Relaxed structures from a DFT study of Cd on Si's site in SiC (P63mc)

They can include metastable forms and reference structures, such as a clean host or a free molecule. Learned potentials proposed many of the starting structures, and made any amorphous part.

A periodic cell (C200CdSi199, charge -1, net moment 1 μB), relaxed in r2SCAN:
400
Lattice="15.3893 0 0 -7.6947 13.3275 0 0 0 20.1545" pbc="T T T"
Si 0 0 0.001
Si -1.539 2.665 0
Si 1.539 2.665 0
Si 7.694 2.667 -0.002
Si 0 5.33 -0.001
Si 3.079 5.331 -0.001
Si 6.156 5.331 0
Si 9.233 5.331 0
Si 12.31 5.331 -0.001
Si -4.618 7.996 0
Si 4.618 7.996 0
Si 7.694 7.997 0.001
Si -6.156 10.661 0
Si -3.079 10.661 -0.002
Si 3.079 10.661 -0.002
Si 6.156 10.661 0
C 0 -0.001 1.887
C 6.156 -0.001 1.884
C 9.233 -0.001 1.884
C 1.542 2.663 1.884
C 4.623 2.667 1.877
C 7.694 2.666 1.885
C 10.766 2.667 1.877
C 13.847 2.663 1.884
C 0 5.331 1.885
C 3.08 5.331 1.886
C 6.156 5.331 1.888
C 9.233 5.331 1.888
C 12.309 5.331 1.886
C -4.618 7.996 1.889
C -1.543 7.998 1.88
C 1.543 7.998 1.88
C 4.617 7.996 1.889
C 7.694 7.997 1.889
C -6.156 10.662 1.889
C -3.078 10.66 1.886
C 0 10.661 1.885
C 3.078 10.66 1.886
C 6.156 10.662 1.889
C -4.615 13.32 1.877
C 4.615 13.32 1.877
Si 0 1.777 2.524
Si 3.089 1.77 2.503
Si 6.157 1.776 2.516
Si 9.232 1.776 2.516
Si 12.299 1.77 2.503
Si -1.542 4.44 2.517
Si 1.542 4.44 2.517
Si 4.617 4.44 2.519
Si 7.694 4.442 2.52
Si 10.772 4.44 2.519
Si -3.079 7.107 2.519
Si 0 7.115 2.501
Si 3.078 7.107 2.519
Si 6.156 7.107 2.521
Si 9.233 7.107 2.521
Si -4.618 9.773 2.52
Si -1.54 9.773 2.516
Si 1.539 9.773 2.516
Si 4.617 9.773 2.52
Si 7.694 9.774 2.521
Si -6.156 12.44 2.52
Si -3.077 12.437 2.516
Si 0 12.438 2.517
Si 3.077 12.437 2.516
Si 6.155 12.44 2.52
C 0 1.78 4.412
C 3.104 1.762 4.373
C 6.162 1.774 4.408
C 9.227 1.774 4.408
C 12.284 1.762 4.373
C -1.544 4.441 4.407
C 1.543 4.441 4.407
C 4.618 4.44 4.414
C 7.694 4.441 4.415
C 10.771 4.44 4.414
C -3.079 7.108 4.414
C 0 7.132 4.382
C 3.078 7.108 4.414
C 6.156 7.108 4.416
C 9.233 7.108 4.416
C -4.618 9.774 4.415
C -1.54 9.775 4.41
C 1.539 9.775 4.41
C 4.617 9.774 4.415
C 7.694 9.775 4.416
C -6.155 12.441 4.414
C -3.073 12.434 4.409
C 0 12.436 4.411
C 3.073 12.434 4.409
C 6.154 12.441 4.414
Si 0 0.01 5.042
Si 3.085 0 5.033
Si 12.304 0 5.033
Si 1.57 2.649 5.027
Si 13.819 2.649 5.027
Si 4.623 2.659 5.036
Si 7.694 2.663 5.038
Si 10.766 2.659 5.036
Si -3.076 5.328 5.041
Si 0 5.344 4.997
Si 3.076 5.328 5.041
Si 6.155 5.329 5.04
Si 9.234 5.329 5.04
Si -4.617 7.997 5.04
Si -1.54 7.999 5.033
Si 1.54 7.999 5.033
Si 4.617 7.997 5.04
Si 7.694 7.998 5.04
Si -6.156 10.666 5.04
Si -3.077 10.662 5.037
Si 0 10.661 5.036
Si 3.077 10.662 5.037
Si 6.155 10.666 5.04
Si -1.538 13.326 5.035
Si 1.537 13.326 5.035
C 1.761 2.562 6.83
C 13.628 2.562 6.83
C 0 5.604 6.82
C 0 0.011 6.929
C 4.665 2.665 6.926
C 7.694 2.665 6.927
C 10.723 2.665 6.926
C 3.085 5.329 6.929
C 6.16 5.333 6.929
C 9.229 5.333 6.929
C 12.304 5.329 6.929
C -1.552 8.023 6.924
C 1.551 8.023 6.924
C 4.62 7.998 6.929
C 7.694 7.999 6.928
C 10.768 7.998 6.929
C -6.157 10.664 6.929
C -3.076 10.66 6.926
C 0 10.662 6.926
C 3.075 10.66 6.926
C 6.156 10.664 6.929
C -4.594 13.3 6.924
C -1.534 13.323 6.925
C 1.533 13.323 6.925
C 4.593 13.3 6.924
Si 1.567 0.891 7.547
Si 13.821 0.89 7.547
Si 3.111 3.531 7.547
Si 12.278 3.531 7.547
Si 4.625 0.888 7.553
Si 7.694 0.888 7.555
Si 10.764 0.888 7.553
Cd 0 3.524 7.578
Si 6.17 3.552 7.557
Si 9.219 3.552 7.557
Si -1.562 6.24 7.566
Si 1.561 6.24 7.566
Si 4.619 6.218 7.559
Si 7.694 6.223 7.558
Si 10.77 6.218 7.559
Si -3.087 8.893 7.561
Si 0 8.888 7.559
Si 3.086 8.893 7.561
Si 6.158 8.888 7.558
Si 9.231 8.888 7.558
Si -4.612 11.545 7.558
Si 4.611 11.545 7.558
Si -1.538 11.55 7.556
Si 1.538 11.55 7.556
Si 7.694 11.564 7.557
C 1.542 0.898 9.454
C 4.619 0.889 9.453
C 7.694 0.889 9.454
C 10.77 0.889 9.453
C 13.847 0.898 9.454
C 3.081 3.551 9.455
C 6.158 3.555 9.456
C 9.23 3.555 9.456
C 12.308 3.551 9.455
C -1.537 6.22 9.461
C 1.537 6.22 9.461
C 4.618 6.221 9.456
C 7.694 6.222 9.455
C 10.771 6.221 9.456
C -3.079 8.887 9.457
C 0 8.885 9.455
C 3.079 8.887 9.457
C 6.156 8.888 9.455
C 9.233 8.888 9.455
C -4.616 11.552 9.455
C -1.539 11.551 9.454
C 1.538 11.551 9.454
C 4.616 11.552 9.455
C 7.694 11.556 9.454
C 0 3.563 9.719
Si 0 0.014 10.069
Si 3.074 0.008 10.075
Si 6.155 0.002 10.075
Si 9.234 0.002 10.075
Si 12.314 0.008 10.075
Si -1.536 2.676 10.118
Si 1.535 2.676 10.118
Si 4.614 2.667 10.077
Si 7.694 2.667 10.078
Si 10.775 2.667 10.077
Si 0 5.325 10.126
Si 3.075 5.324 10.074
Si 6.155 5.331 10.076
Si 9.233 5.331 10.076
Si 12.313 5.324 10.074
Si -4.618 7.997 10.077
Si -1.539 7.994 10.08
Si 1.538 7.994 10.08
Si 4.617 7.997 10.077
Si 7.694 7.999 10.076
Si -6.157 10.667 10.075
Si -3.079 10.664 10.077
Si 0 10.662 10.076
Si 3.079 10.664 10.077
Si 6.157 10.667 10.075
C 0 0.005 11.967
C 3.081 0.001 11.97
C 6.156 0 11.967
C 9.233 0 11.967
C 12.308 0.001 11.97
C 1.561 2.655 12.012
C 4.62 2.664 11.971
C 7.694 2.665 11.969
C 10.769 2.664 11.971
C 13.828 2.655 12.012
C -3.078 5.331 11.97
C 3.077 5.331 11.97
C 6.155 5.332 11.968
C 9.233 5.332 11.968
C 0 5.36 12.015
C -4.617 7.998 11.968
C -1.539 8.001 11.972
C 1.539 8.001 11.972
C 4.617 7.998 11.968
C 7.694 7.998 11.967
C -6.156 10.664 11.967
C -3.078 10.663 11.968
C 0 10.663 11.968
C 3.077 10.663 11.968
C 6.156 10.664 11.967
Si 0 1.781 12.608
Si 3.086 1.774 12.616
Si 6.156 1.778 12.597
Si 9.233 1.778 12.597
Si 12.303 1.774 12.616
Si -1.538 4.443 12.61
Si 1.538 4.443 12.61
Si 4.615 4.442 12.597
Si 7.694 4.443 12.596
Si 10.774 4.442 12.597
Si -3.077 7.108 12.597
Si 0 7.12 12.619
Si 3.076 7.108 12.597
Si 6.155 7.109 12.596
Si 9.233 7.109 12.596
Si -4.618 9.775 12.595
Si -1.54 9.775 12.597
Si 1.54 9.775 12.597
Si 4.617 9.775 12.595
Si 7.694 9.776 12.595
Si -6.157 12.444 12.595
Si -3.079 12.44 12.596
Si 0 12.44 12.596
Si 3.078 12.44 12.596
Si 6.156 12.444 12.595
C 0 1.777 14.505
C 3.086 1.773 14.509
C 6.157 1.777 14.494
C 9.232 1.777 14.494
C 12.303 1.773 14.509
C -1.541 4.445 14.506
C 1.54 4.445 14.506
C 4.617 4.442 14.495
C 7.694 4.443 14.493
C 10.772 4.442 14.495
C -3.078 7.109 14.495
C 0 7.119 14.511
C 3.077 7.109 14.495
C 6.156 7.109 14.493
C 9.233 7.109 14.493
C -4.617 9.774 14.493
C -1.54 9.776 14.494
C 1.539 9.776 14.494
C 4.617 9.774 14.493
C 7.694 9.774 14.492
C -6.156 12.44 14.494
C -3.077 12.439 14.494
C 0 12.439 14.493
C 3.077 12.439 14.494
C 6.155 12.44 14.494
Si 0 0.001 15.118
Si 3.079 -0.001 15.12
Si 6.156 0 15.115
Si 9.233 0 15.115
Si 12.309 -0.001 15.12
Si 1.541 2.665 15.12
Si 4.619 2.665 15.12
Si 7.694 2.665 15.115
Si 10.769 2.665 15.12
Si 13.848 2.665 15.12
Si -3.079 5.332 15.119
Si 0 5.335 15.121
Si 3.078 5.332 15.119
Si 6.155 5.331 15.115
Si 9.233 5.331 15.115
Si -4.617 7.997 15.115
Si -1.54 8 15.121
Si 1.54 8 15.121
Si 4.617 7.997 15.115
Si 7.694 7.998 15.114
Si -6.156 10.664 15.114
Si -3.078 10.663 15.115
Si 0 10.663 15.115
Si 3.078 10.663 15.115
Si 6.156 10.664 15.114
C 6.156 0 17.004
C 9.233 0 17.004
C -1.54 2.665 17.009
C 1.54 2.665 17.009
C 4.619 2.667 17.008
C 7.694 2.666 17.004
C 10.77 2.667 17.008
C -3.08 5.332 17.008
C 0 5.332 17.01
C 3.079 5.332 17.008
C 6.156 5.332 17.004
C 9.233 5.332 17.004
C -4.618 7.997 17.005
C -1.541 7.998 17.009
C 1.541 7.998 17.009
C 4.618 7.997 17.005
C 7.694 7.997 17.004
C -6.157 10.662 17.004
C -3.079 10.662 17.004
C 0 10.662 17.005
C 3.078 10.662 17.004
C 6.156 10.662 17.004
C -7.695 13.326 17.007
C -4.617 13.325 17.008
C 4.616 13.325 17.008
Si 1.538 0.888 17.637
Si 4.617 0.888 17.635
Si 7.694 0.889 17.634
Si 10.772 0.888 17.635
Si 13.85 0.888 17.637
Si 0 3.554 17.637
Si 3.078 3.554 17.637
Si 6.157 3.556 17.635
Si 9.232 3.556 17.635
Si 12.311 3.554 17.637
Si -1.54 6.22 17.637
Si 1.539 6.22 17.637
Si 4.618 6.22 17.636
Si 7.694 6.22 17.635
Si 10.771 6.22 17.636
Si -3.08 8.886 17.636
Si 0 8.886 17.636
Si 3.08 8.886 17.636
Si 6.156 8.885 17.635
Si 9.233 8.885 17.635
Si -4.618 11.549 17.635
Si 4.617 11.549 17.635
Si -1.54 11.55 17.634
Si 1.539 11.55 17.634
Si 7.694 11.55 17.636
C 1.539 0.887 19.53
C 4.617 0.888 19.528
C 7.694 0.889 19.529
C 10.772 0.888 19.528
C 13.85 0.887 19.53
C 0 3.553 19.53
C 3.079 3.554 19.53
C 6.158 3.556 19.528
C 9.231 3.556 19.528
C 12.31 3.554 19.53
C -1.54 6.219 19.531
C 1.54 6.219 19.531
C 4.618 6.22 19.531
C 7.694 6.221 19.531
C 10.771 6.22 19.531
C -3.081 8.885 19.529
C 0 8.885 19.529
C 3.08 8.885 19.529
C 6.156 8.885 19.531
C 9.233 8.885 19.531
C -4.618 11.547 19.528
C -1.54 11.55 19.529
C 1.539 11.55 19.529
C 4.617 11.547 19.528
C 7.694 11.549 19.531
Si 4.62 2.667 20.149
Si 10.769 2.667 20.149
Si -1.542 7.997 20.15
Si 1.541 7.997 20.15
Si -4.617 13.324 20.149
Si 4.617 13.324 20.149
Si 6.156 0 20.152
Si 9.233 0 20.152
Si 0 10.662 20.152

A periodic cell (C200CdSi199, charge -2), relaxed in r2SCAN:
400
Lattice="15.3893 0 0 -7.6947 13.3275 0 0 0 20.1545" pbc="T T T"
Si 0 0.001 0
Si 3.078 0.001 0
Si 6.155 0.001 0
Si 9.233 0.001 0
Si 12.311 0 0.001
Si -1.539 2.665 0
Si 1.54 2.667 0.002
Si 4.617 2.666 0.001
Si 7.693 2.667 0.002
Si 10.772 2.665 0
Si -3.078 5.332 -0.002
Si 0.001 5.331 0
Si 3.078 5.331 0.001
Si 6.155 5.331 0.001
Si 9.232 5.331 0
Si -4.618 7.997 -0.002
Si -1.539 7.997 -0.002
Si 1.539 7.995 0
Si 4.617 7.995 0.002
Si 7.694 7.995 0
Si -6.156 10.662 -0.002
Si -3.078 10.663 -0.002
Si -0.001 10.662 -0.002
Si 3.078 10.662 0
Si 6.155 10.662 0
C 0.001 0 1.887
C 3.079 0.001 1.887
C 6.154 0.001 1.887
C 9.232 0 1.887
C 12.311 0 1.885
C -1.539 2.667 1.887
C 1.54 2.667 1.889
C 4.617 2.666 1.889
C 7.693 2.667 1.889
C 10.772 2.667 1.887
C -3.078 5.333 1.884
C 0.001 5.332 1.887
C 3.078 5.331 1.889
C 6.155 5.331 1.889
C 9.232 5.332 1.887
C -4.617 7.997 1.886
C -1.539 7.997 1.886
C 1.538 7.995 1.887
C 4.617 7.995 1.889
C 7.695 7.995 1.887
C -6.154 10.661 1.884
C -3.078 10.662 1.886
C -0.002 10.661 1.884
C 3.077 10.661 1.887
C 6.156 10.661 1.887
Si 0 1.777 2.52
Si 3.077 1.777 2.522
Si 6.156 1.777 2.522
Si 9.233 1.777 2.52
Si 12.311 1.776 2.521
Si -1.539 4.445 2.517
Si 1.538 4.443 2.522
Si 4.617 4.443 2.523
Si 7.695 4.443 2.522
Si 10.772 4.445 2.517
Si -3.078 7.109 2.519
Si -0.001 7.108 2.52
Si 3.078 7.108 2.522
Si 6.156 7.108 2.522
Si 9.234 7.108 2.52
Si -4.617 9.774 2.519
Si -1.539 9.774 2.519
Si 1.537 9.773 2.517
Si 4.617 9.773 2.52
Si 7.696 9.773 2.517
Si -6.154 12.438 2.517
Si -3.078 12.439 2.52
Si -0.002 12.438 2.517
Si 3.079 12.44 2.521
Si 6.154 12.44 2.521
C 0.001 1.778 4.409
C 3.078 1.777 4.415
C 6.155 1.777 4.415
C 9.233 1.778 4.409
C 12.311 1.777 4.408
C -1.539 4.449 4.405
C 1.538 4.443 4.415
C 4.617 4.443 4.416
C 7.695 4.443 4.415
C 10.772 4.449 4.405
C -3.078 7.11 4.411
C -0.001 7.109 4.412
C 3.077 7.108 4.415
C 6.156 7.108 4.415
C 9.234 7.109 4.412
C -4.616 9.773 4.411
C -1.541 9.773 4.411
C 1.534 9.771 4.405
C 4.617 9.773 4.409
C 7.699 9.771 4.405
C -6.151 12.436 4.405
C -3.078 12.438 4.412
C -0.005 12.436 4.405
C 3.078 12.439 4.408
C 6.156 12.439 4.408
Si -1.541 2.671 5.033
Si 1.535 2.664 5.044
Si 4.617 2.665 5.043
Si 7.698 2.664 5.044
Si 10.774 2.671 5.033
Si -3.078 5.332 5.038
Si -0.002 5.332 5.039
Si 3.077 5.332 5.043
Si 6.157 5.332 5.043
Si 9.235 5.332 5.039
Si -4.617 7.997 5.039
Si -1.54 7.997 5.039
Si 1.537 7.998 5.039
Si 4.617 8 5.044
Si 7.696 7.998 5.039
Si -6.155 10.662 5.038
Si -3.078 10.662 5.039
Si -0.001 10.662 5.038
Si 3.072 10.661 5.033
Si 6.161 10.661 5.033
Si -7.691 13.323 5.033
Si -4.617 13.325 5.039
Si -1.539 13.325 5.039
Si 1.535 13.323 5.033
Si 12.311 0 5.057
C 12.311 0 6.936
C -1.539 2.681 6.901
C 1.537 2.665 6.93
C 4.617 2.665 6.929
C 7.696 2.665 6.93
C 10.772 2.681 6.901
C -3.078 5.335 6.923
C 0 5.334 6.924
C 3.077 5.331 6.929
C 6.156 5.331 6.929
C 9.233 5.334 6.924
C -4.616 7.997 6.925
C -1.54 7.997 6.925
C 1.536 7.995 6.924
C 4.617 7.998 6.93
C 7.697 7.995 6.924
C -6.152 10.66 6.923
C -3.078 10.661 6.925
C -0.004 10.66 6.923
C 3.064 10.654 6.901
C 6.169 10.654 6.901
C -7.681 13.32 6.901
C -4.614 13.326 6.924
C -1.542 13.326 6.924
C 1.525 13.32 6.901
Si 1.537 0.883 7.565
Si 4.617 0.885 7.56
Si 7.696 0.883 7.565
Si 10.746 0.904 7.558
Si 13.877 0.904 7.558
Si 12.311 3.549 7.552
Si -0.006 3.556 7.565
Si 3.075 3.553 7.562
Si 6.158 3.553 7.562
Si 9.239 3.556 7.565
Si -1.54 6.219 7.558
Si 1.536 6.221 7.56
Si 4.617 6.222 7.562
Si 7.697 6.221 7.56
Si 10.773 6.219 7.558
Si -3.078 8.885 7.558
Si 0 8.886 7.558
Si 3.073 8.889 7.565
Si 6.16 8.889 7.565
Si 9.233 8.886 7.558
Si 4.617 11.52 7.558
Si -4.618 11.55 7.558
Si -1.539 11.55 7.558
Si 1.543 11.553 7.552
Si 7.69 11.553 7.552
C 10.548 1.018 9.355
C 14.074 1.018 9.355
C 12.311 3.555 9.446
C 4.617 11.292 9.355
C 1.538 11.55 9.446
C 7.695 11.55 9.446
C 1.584 0.884 9.457
C 4.617 0.888 9.454
C 7.649 0.884 9.457
C 0.018 3.596 9.457
C 3.081 3.556 9.455
C 6.152 3.556 9.455
C 9.215 3.596 9.457
C -1.54 6.224 9.454
C 1.538 6.22 9.454
C 4.617 6.216 9.455
C 7.695 6.22 9.454
C 10.773 6.224 9.454
C 3.05 8.848 9.457
C 6.183 8.848 9.457
C -3.078 8.885 9.453
C -0.004 8.884 9.454
C 9.237 8.884 9.454
C -4.614 11.548 9.454
C -1.542 11.548 9.454
Si 0.014 0.021 10.058
Si 3.09 0 10.077
Si 6.143 0 10.077
Si 9.219 0.021 10.058
Cd 12.311 0 10.112
Si -1.514 2.668 10.058
Si 1.537 2.665 10.071
Si 4.616 2.665 10.074
Si 7.696 2.665 10.071
Si 10.747 2.668 10.058
Si 0.006 5.342 10.077
Si 3.077 5.332 10.074
Si 6.156 5.332 10.074
Si 9.227 5.342 10.077
Si 12.311 5.322 10.072
Si -4.616 7.997 10.075
Si -1.54 7.997 10.075
Si 1.532 7.986 10.077
Si 4.617 7.999 10.071
Si 7.701 7.986 10.077
Si 3.088 10.64 10.058
Si 6.145 10.64 10.058
Si -3.078 10.661 10.075
Si 0.008 10.667 10.072
Si 9.225 10.667 10.072
C 0 0 11.968
C 9.233 0 11.968
C -1.54 2.666 11.968
C 1.538 2.665 11.967
C 4.617 2.665 11.966
C 7.695 2.665 11.967
C 10.773 2.666 11.968
C -3.078 5.331 11.966
C -0.001 5.336 11.97
C 3.077 5.332 11.966
C 6.156 5.332 11.966
C 9.234 5.336 11.97
C -4.616 7.997 11.967
C -1.54 7.997 11.967
C 1.535 7.995 11.97
C 4.617 7.998 11.967
C 7.698 7.995 11.97
C -6.156 10.662 11.966
C -3.078 10.661 11.967
C 0 10.662 11.966
C 3.077 10.663 11.968
C 6.156 10.663 11.968
C -4.614 13.325 11.97
C -1.543 13.325 11.97
C 12.311 0 12.266
Si -0.009 1.772 12.593
Si 3.075 1.776 12.592
Si 6.158 1.776 12.592
Si 9.242 1.772 12.593
Si 12.311 1.772 12.632
Si -1.539 4.434 12.592
Si 1.536 4.441 12.592
Si 4.616 4.443 12.592
Si 7.697 4.441 12.592
Si 10.772 4.434 12.592
Si -3.078 7.105 12.593
Si 0 7.108 12.598
Si 3.078 7.111 12.592
Si 6.155 7.111 12.592
Si 9.233 7.108 12.598
Si -4.62 9.775 12.593
Si -1.537 9.775 12.593
Si 1.546 9.778 12.592
Si 4.617 9.783 12.593
Si 7.687 9.778 12.592
Si -6.163 12.444 12.592
Si -3.078 12.439 12.598
Si 0.007 12.444 12.592
Si 3.083 12.442 12.632
Si 6.15 12.442 12.632
C -0.003 1.776 14.5
C 3.077 1.777 14.493
C 6.156 1.777 14.493
C 9.236 1.776 14.5
C 12.311 1.811 14.537
C -1.537 4.447 14.495
C 1.539 4.443 14.493
C 4.617 4.443 14.492
C 7.694 4.443 14.493
C 10.77 4.447 14.495
C -3.078 7.109 14.493
C -0.001 7.109 14.496
C 3.078 7.108 14.493
C 6.155 7.108 14.493
C 9.234 7.109 14.496
C -4.617 9.773 14.493
C -1.54 9.773 14.493
C 1.536 9.77 14.495
C 4.617 9.777 14.5
C 7.697 9.77 14.495
C -6.151 12.439 14.495
C -3.078 12.438 14.496
C -0.005 12.439 14.495
C 3.049 12.422 14.537
C 6.184 12.423 14.537
Si 3.077 -0.001 15.113
Si 6.156 -0.001 15.113
Si 12.311 0 15.094
Si -1.54 2.672 15.128
Si 1.535 2.664 15.113
Si 4.616 2.665 15.112
Si 7.698 2.664 15.113
Si 10.773 2.672 15.128
Si -3.078 5.33 15.112
Si -0.001 5.332 15.113
Si 3.077 5.332 15.112
Si 6.156 5.332 15.112
Si 9.234 5.332 15.113
Si -4.617 7.997 15.113
Si -1.54 7.997 15.113
Si 1.538 7.997 15.113
Si 4.617 8.001 15.113
Si 7.695 7.997 15.113
Si -6.157 10.663 15.112
Si -3.078 10.662 15.113
Si 0.001 10.663 15.112
Si 3.072 10.66 15.128
Si 6.161 10.66 15.128
Si -7.69 13.324 15.128
Si 1.534 13.324 15.128
C 0.006 0.003 17.018
C 3.078 0.001 17.006
C 6.155 0.001 17.006
C 9.227 0.003 17.018
C 12.311 0 17.005
C -1.533 2.67 17.018
C 1.54 2.667 17.007
C 4.617 2.666 17.005
C 7.693 2.667 17.007
C 10.766 2.67 17.018
C -3.078 5.331 17.006
C 0.001 5.331 17.006
C 3.078 5.331 17.005
C 6.155 5.331 17.005
C 9.232 5.331 17.006
C -4.617 7.997 17.005
C -1.539 7.997 17.005
C 1.539 7.996 17.006
C 4.617 7.995 17.007
C 7.694 7.996 17.006
C -6.156 10.662 17.006
C -3.078 10.662 17.005
C 0 10.662 17.006
C 3.077 10.655 17.018
C 6.156 10.655 17.018
Si 1.54 0.891 17.64
Si 4.617 0.889 17.634
Si 7.693 0.891 17.64
Si 10.774 0.888 17.636
Si 13.849 0.888 17.636
Si 0.002 3.555 17.64
Si 3.078 3.554 17.634
Si 6.155 3.554 17.634
Si 9.231 3.555 17.64
Si 12.311 3.554 17.638
Si -1.539 6.219 17.633
Si 1.539 6.22 17.634
Si 4.617 6.219 17.634
Si 7.694 6.22 17.634
Si 10.772 6.219 17.633
Si -3.078 8.885 17.633
Si 0.001 8.885 17.633
Si 3.078 8.883 17.64
Si 6.155 8.883 17.64
Si 9.232 8.885 17.633
Si -4.617 11.551 17.633
Si -1.539 11.551 17.633
Si 1.539 11.551 17.638
Si 4.617 11.552 17.636
Si 7.694 11.551 17.638
C 1.541 0.891 19.535
C 4.617 0.89 19.53
C 7.692 0.89 19.535
C 10.772 0.889 19.533
C 13.85 0.889 19.533
C 0.002 3.555 19.535
C 3.079 3.555 19.531
C 6.154 3.555 19.531
C 9.231 3.555 19.535
C 12.311 3.555 19.533
C -1.538 6.22 19.53
C 1.54 6.219 19.53
C 4.617 6.219 19.531
C 7.693 6.219 19.53
C 10.771 6.22 19.53
C -3.078 8.885 19.53
C 0 8.885 19.53
C 3.078 8.882 19.535
C 6.155 8.882 19.535
C 9.233 8.885 19.53
C -4.617 11.551 19.53
C -1.54 11.551 19.53
C 1.538 11.55 19.533
C 4.617 11.55 19.533
C 7.695 11.55 19.533
